Relaxed structures: Fm-3m Ag(111) on P-3m1 SrZn2P2(10-11)

14 cells of Ag(111) on 3 of SrZn2P2(10-11), with [1-43] along [1-10-1]; the film is strained by −0.1% and −4.4% in the plane and +2.0% along its normal. The learned potential PET-MAD placed the film on the substrate, for up to three pairs of terminations. DFT then relaxed up to 6 Å on each side of the interface, with the rest of the substrate held and the rest of the film rigid, and the same atoms of each slab alone.

The interface (Ag70P42Sr21Zn42), relaxed in r2SCAN+rVV10:
175
Lattice="-6.1021 -7.9074 0 6.1021 -7.9074 0 0 0 44.8" pbc="T T F"
Zn -0.001 -12.853 6.52
Zn -2.035 -4.946 6.52
Zn 2.033 -4.946 6.52
P -2.035 -11.692 6.701
P 2.033 -11.692 6.701
P -0.001 -3.785 6.701
Sr -4.072 -9.452 6.85
Sr -0.004 -9.452 6.85
Sr 4.064 -9.452 6.85
P -0.004 -15.12 7.063
P -2.038 -7.213 7.063
P 2.03 -7.213 7.063
Zn -4.071 -6.171 7.947
Zn -0.003 -6.171 7.947
Zn 4.065 -6.171 7.947
Zn -2.033 -11.28 9.132
Zn 2.035 -11.28 9.132
Zn 0.001 -3.373 9.132
P -4.069 -10.125 9.853
P -0.001 -10.125 9.853
P 4.067 -10.125 9.853
Sr -0.003 -15.773 10.073
Sr -2.037 -7.866 10.073
Sr 2.031 -7.866 10.073
P -4.071 -5.596 10.282
P -0.003 -5.596 10.282
P 4.065 -5.596 10.282
Zn 0 -12.365 10.991
Zn -2.034 -4.458 10.991
Zn 2.034 -4.458 10.991
Zn -4.068 -9.669 12.273
Zn 0 -9.669 12.273
Zn 4.068 -9.669 12.273
P -2.034 -8.549 13.027
P 2.034 -8.549 13.027
P 0 -0.641 13.027
Sr -4.068 -6.279 13.209
Sr 0 -6.279 13.209
Sr 4.068 -6.279 13.209
P 0 -11.916 13.391
P -2.034 -4.009 13.391
P 2.034 -4.009 13.391
Zn -2.034 -10.796 14.145
Zn 2.034 -10.796 14.145
Zn 0 -2.888 14.145
Zn -2.034 -8.099 15.427
Zn 2.034 -8.099 15.427
Zn 0 -0.192 15.427
P -4.068 -6.979 16.181
P 0 -6.979 16.181
P 4.068 -6.979 16.181
Sr 0 -12.616 16.363
Sr -2.034 -4.709 16.363
Sr 2.034 -4.709 16.363
P -2.034 -10.346 16.545
P 2.034 -10.346 16.545
P 0 -2.439 16.545
Zn -4.068 -9.226 17.299
Zn 0 -9.226 17.299
Zn 4.068 -9.226 17.299
Zn -4.068 -6.53 18.581
Zn 0 -6.53 18.581
Zn 4.068 -6.53 18.581
P 0 -13.317 19.335
P -2.034 -5.409 19.335
P 2.034 -5.409 19.335
Sr -2.034 -11.047 19.517
Sr 2.034 -11.047 19.517
Sr 0 -3.139 19.517
P -4.068 -8.777 19.699
P 0 -8.777 19.699
P 4.068 -8.777 19.699
Zn 0 -15.564 20.453
Zn -2.034 -7.656 20.453
Zn 2.034 -7.656 20.453
Zn 0.002 -12.882 21.73
Zn -2.026 -4.966 21.731
Zn 2.041 -4.968 21.727
P 2.038 -11.751 22.475
P -2.028 -11.749 22.469
P 0.013 -3.836 22.478
Sr -4.06 -9.473 22.678
Sr 0.003 -9.481 22.675
Sr 4.076 -9.473 22.664
P -2.026 -7.214 22.844
P 2.037 -7.218 22.846
P 0.001 -15.126 22.856
Zn -4.067 -6.095 23.543
Zn 0.009 -6.083 23.549
Zn 4.069 -6.087 23.558
Zn -2.018 -11.239 24.84
Zn 2.029 -11.22 24.837
Zn 0.026 -3.312 24.852
P 4.085 -10.113 25.639
P -4.02 -10.118 25.689
P 0.007 -10.147 25.704
Sr -1.997 -7.85 25.835
Sr 2.039 -7.866 25.841
Sr 0.011 -15.774 25.895
P -4.059 -5.64 25.951
P -0.008 -5.605 25.961
P 4.064 -5.626 25.969
Zn -2.064 -4.441 26.425
Zn 0.013 -12.406 26.45
Zn 2.012 -4.461 26.48
Ag 4.141 -10.224 28.312
Ag -3.331 -9.686 28.359
Ag -0.631 -10.768 28.512
Ag -3.736 -6.872 28.595
Ag 1.06 -6.286 28.648
Ag 1.979 -11.945 28.676
Ag 3.718 -7.445 28.725
Ag 0.649 -3.473 28.733
Ag -0.222 -13.64 28.806
Ag 1.522 -9.101 28.792
Ag -1.535 -5.187 28.843
Ag 3.3 -4.607 28.762
Ag -1.11 -8.028 28.864
Ag 0.203 -0.671 28.92
Ag -2.271 -10.918 31.009
Ag 0.328 -12.054 31.073
Ag 2.537 -10.408 31.074
Ag 4.667 -8.705 31.139
Ag -2.76 -8.133 31.065
Ag 2.074 -7.551 31.098
Ag -3.166 -5.312 31.13
Ag 1.647 -4.748 31.105
Ag -0.982 -3.58 31.081
Ag -0.088 -9.277 31.166
Ag -5.331 -6.989 31.156
Ag -0.538 -6.438 31.169
Ag 4.257 -5.864 31.163
Ag 1.232 -1.951 31.155
Ag 1.326 -13.357 33.516
Ag -1.289 -12.227 33.516
Ag 0.89 -10.533 33.516
Ag -1.725 -9.403 33.516
Ag 3.069 -8.839 33.516
Ag -4.34 -8.274 33.516
Ag 0.454 -7.709 33.516
Ag 5.249 -7.144 33.516
Ag -2.161 -6.579 33.516
Ag 2.633 -6.015 33.516
Ag 0.018 -4.885 33.516
Ag -2.597 -3.755 33.516
Ag 2.198 -3.19 33.516
Ag -0.418 -2.061 33.516
Ag -0.303 -13.515 35.903
Ag 1.876 -11.821 35.903
Ag -0.739 -10.691 35.903
Ag 4.055 -10.126 35.903
Ag -3.354 -9.562 35.903
Ag 1.44 -8.997 35.903
Ag -1.175 -7.867 35.903
Ag 3.62 -7.302 35.903
Ag -3.79 -6.737 35.903
Ag 1.004 -6.173 35.903
Ag -1.611 -5.043 35.903
Ag 3.184 -4.478 35.903
Ag 0.569 -3.349 35.903
Ag 0.133 -0.525 35.903
Ag 0.688 -14.805 38.319
Ag 0.253 -11.981 38.319
Ag -2.363 -10.851 38.319
Ag 2.432 -10.286 38.319
Ag -0.183 -9.157 38.319
Ag 4.611 -8.592 38.319
Ag -2.798 -8.027 38.319
Ag 1.996 -7.462 38.319
Ag -0.619 -6.333 38.319
Ag 4.175 -5.768 38.319
Ag -3.234 -5.203 38.319
Ag 1.56 -4.638 38.319
Ag -1.055 -3.509 38.319
Ag 1.124 -1.814 38.319

The strained slab of Fm-3m Ag(111) alone (Ag70), relaxed in r2SCAN+rVV10:
70
Lattice="-6.1021 -7.9074 0 6.1021 -7.9074 0 0 0 23.04" pbc="T T F"
Ag -0.225 -13.629 6.718
Ag 1.954 -11.935 6.718
Ag -0.662 -10.805 6.717
Ag 4.133 -10.241 6.718
Ag -3.277 -9.677 6.718
Ag 1.518 -9.112 6.72
Ag -1.098 -7.98 6.718
Ag 3.698 -7.417 6.718
Ag -3.713 -6.852 6.716
Ag 1.081 -6.286 6.718
Ag -1.533 -5.158 6.718
Ag 3.261 -4.592 6.719
Ag 0.646 -3.464 6.719
Ag 0.21 -0.638 6.718
Ag 0.331 -12.092 9.13
Ag -2.283 -10.964 9.13
Ag 2.512 -10.4 9.132
Ag -0.105 -9.269 9.131
Ag 4.691 -8.704 9.13
Ag -2.719 -8.14 9.131
Ag 2.077 -7.573 9.131
Ag -5.334 -7.01 9.131
Ag -0.54 -6.445 9.131
Ag 4.255 -5.879 9.131
Ag -3.155 -5.314 9.132
Ag 1.639 -4.751 9.131
Ag -0.976 -3.621 9.131
Ag 1.203 -1.926 9.132
Ag 1.317 -13.376 11.52
Ag -1.298 -12.246 11.52
Ag 0.882 -10.552 11.52
Ag -1.734 -9.422 11.52
Ag 3.061 -8.858 11.52
Ag -4.349 -8.293 11.52
Ag 0.446 -7.728 11.52
Ag 5.24 -7.163 11.52
Ag -2.169 -6.598 11.52
Ag 2.625 -6.033 11.52
Ag 0.01 -4.904 11.52
Ag -2.605 -3.774 11.52
Ag 2.189 -3.209 11.52
Ag -0.426 -2.08 11.52
Ag -0.312 -13.534 13.907
Ag 1.868 -11.84 13.907
Ag -0.748 -10.71 13.907
Ag 4.047 -10.145 13.907
Ag -3.363 -9.58 13.907
Ag 1.432 -9.016 13.907
Ag -1.183 -7.886 13.907
Ag 3.611 -7.321 13.907
Ag -3.799 -6.756 13.907
Ag 0.996 -6.192 13.907
Ag -1.619 -5.062 13.907
Ag 3.175 -4.497 13.907
Ag 0.56 -3.367 13.907
Ag 0.124 -0.543 13.907
Ag 0.68 -14.824 16.323
Ag 0.244 -12 16.323
Ag -2.371 -10.87 16.323
Ag 2.423 -10.305 16.323
Ag -0.192 -9.176 16.323
Ag 4.603 -8.611 16.323
Ag -2.807 -8.046 16.323
Ag 1.987 -7.481 16.323
Ag -0.628 -6.352 16.323
Ag 4.167 -5.787 16.323
Ag -3.243 -5.222 16.323
Ag 1.552 -4.657 16.323
Ag -1.063 -3.528 16.323
Ag 1.116 -1.833 16.323
